Relaxed crystal structures

Nb15MoO40F (C2), relaxed in r2SCAN:
{"group": "C2", "cell": {"a": 22.294, "b": 3.861, "c": 20.269, "beta": 114.35}, "sites": [["Nb", "2a", 0, 0, 0], ["Nb", "4c", 0.0051, 0.004, 0.2713], ["Nb", "4c", 0.0984, 0.5077, 0.6873], ["Nb", "4c", 0.13, 1.0041, 0.9217], ["Nb", "4c", 0.1355, 0.9523, 0.1935], ["Nb", "4c", 0.1403, 0.9916, 0.4652], ["Nb", "4c", 0.2288, 0.4969, 0.6109], ["Nb", "4c", 0.2349, 0.5021, 0.8834], ["Mo", "2b", 0, 0.2497, 0.5], ["O", "4c", 0.0117, 0.5027, 0.7174], ["O", "4c", 0.0187, 0.501, 0.5783], ["O", "4c", 0.0663, 1.0018, 0.8246], ["O", "4c", 0.0661, 0.9899, 0.0968], ["O", "4c", 0.0697, -0.0025, 0.2388], ["O", "4c", 0.0683, 1.005, 0.9628], ["O", "4c", 0.0708, 1.0021, 0.5128], ["O", "4c", 0.0711, 0.9989, 0.3762], ["O", "4c", 0.0733, 1.0035, 0.6859], ["O", "4c", 0.1376, 0.4866, 0.199], ["O", "4c", 0.1492, 0.5025, 0.9173], ["O", "4c", 0.1513, 0.4982, 0.4935], ["O", "4c", 0.1549, 0.502, 0.6414], ["O", "4c", 0.1578, 0.5026, 0.7801], ["O", "4c", 0.2043, 1.0021, 0.0218], ["O", "4c", 0.2063, -0.0043, 0.1589], ["O", "4c", 0.2079, 0.993, 0.2985], ["O", "4c", 0.2083, 1.001, 0.4354], ["O", "4c", 0.2112, 0.9984, 0.584], ["O", "4c", 0.2108, 1.0022, 0.8857], ["F", "2a", 0, 0.4992, 0]]}

Ba3Mo2O9 (R-3c), relaxed in r2SCAN:
{"group": "R-3c", "cell": {"a": 10.131, "c": 13.934}, "sites": [["Ba", "18e", 0.327, 0, 0.25], ["Mo", "12c", 0, 0, 0.1441], ["O", "18e", 0.8537, 0, 0.25], ["O", "36f", 0.0004, 0.161, 0.4102]]}

TiMo(PO4)3 (R3c), relaxed in r2SCAN:
{"group": "R3c", "cell": {"a": 8.627, "c": 21.453}, "sites": [["Ti", "6a", 0, 0, -0.0005], ["Mo", "6a", 0, 0, 0.2202], ["P", "18b", 0.003, 0.2856, 0.1096], ["O", "18b", 0.0211, 0.1927, 0.0527], ["O", "18b", 0.0285, 0.1962, 0.7718], ["O", "18b", 0.158, 0.4684, 0.836], ["O", "18b", 0.1657, 0.4708, 0.1159]]}

TiMo(PO4)3 (Cc), relaxed in r2SCAN:
{"group": "Cc", "cell": {"a": 15.406, "b": 8.572, "c": 8.77, "beta": 126.63}, "sites": [["Ti", "4a", -0.0015, 0.7487, 0.9996], ["Mo", "4a", 0.7833, 0.7499, 0.2243], ["P", "4a", 0.8926, 0.0339, 0.1116], ["P", "4a", 0.7495, 0.6148, 0.824], ["P", "4a", 0.0303, 0.6091, 0.3943], ["O", "4a", 0.9578, 0.9355, 0.0714], ["O", "4a", 0.8464, 0.6836, 0.8459], ["O", "4a", 0.0227, 0.6429, 0.2167], ["O", "4a", 0.7486, 0.5665, 0.2944], ["O", "4a", 0.8069, 0.8696, 0.4362], ["O", "4a", 0.6344, 0.8226, 0.0723], ["O", "4a", 0.7545, 0.6327, 1.0018], ["O", "4a", 0.9368, 0.6838, 0.386], ["O", "4a", 0.8252, 0.9265, 0.1495], ["O", "4a", 0.966, 0.1374, 0.282], ["O", "4a", 0.6459, 0.6803, 0.6494], ["O", "4a", 0.0321, 0.4332, 0.421]]}

BaMo2O4(PO4)2 (P21/c), relaxed in r2SCAN:
{"group": "P2_1/c", "cell": {"a": 6.396, "b": 7.174, "c": 10.045, "beta": 95.04}, "sites": [["Ba", "2a", 0, 0, 0], ["Mo", "4e", 0.273, 0.0324, 0.6745], ["P", "4e", 0.2356, 0.0554, 0.344], ["O", "4e", 0.0437, 0.5745, 0.8156], ["O", "4e", 0.2197, 0.1644, 0.4731], ["O", "4e", 0.231, 0.6808, 0.1016], ["O", "4e", 0.2499, 0.1784, 0.2203], ["O", "4e", 0.3155, 0.5226, 0.3394], ["O", "4e", 0.4335, 0.5709, 0.857]]}

Y2Mo4O15 (P21/c), relaxed in r2SCAN:
{"group": "P2_1/c", "cell": {"a": 6.818, "b": 9.605, "c": 10.587, "beta": 105.27}, "sites": [["Y", "4e", 0.2892, 0.0231, 0.7246], ["Mo", "4e", 0.1196, 0.0962, 0.1551], ["Mo", "4e", 0.4195, 0.7435, 0.9893], ["O", "2a", 0, 0, 0], ["O", "4e", 0.0523, 0.0292, 0.2914], ["O", "4e", 0.1108, 0.2227, 0.6461], ["O", "4e", 0.2557, 0.6352, 0.3843], ["O", "4e", 0.2814, 0.6529, 0.0821], ["O", "4e", 0.3767, 0.0567, 0.1812], ["O", "4e", 0.3802, 0.168, 0.9006], ["O", "4e", 0.4791, 0.1266, 0.6039]]}

TiMo(PO4)3 (R-3), relaxed in r2SCAN:
{"group": "R-3", "cell": {"a": 8.597, "c": 21.653}, "sites": [["Ti", "6c", 0, 0, 0.141], ["Mo", "6c", 0, 0, 0.3594], ["P", "18f", -0.0014, 0.2824, 0.249], ["O", "18f", 0.0397, 0.1995, 0.1943], ["O", "18f", 0.0164, 0.8251, 0.4106], ["O", "18f", 0.8206, 0.8038, 0.3091], ["O", "18f", 0.84, 0.0438, 0.0916]]}
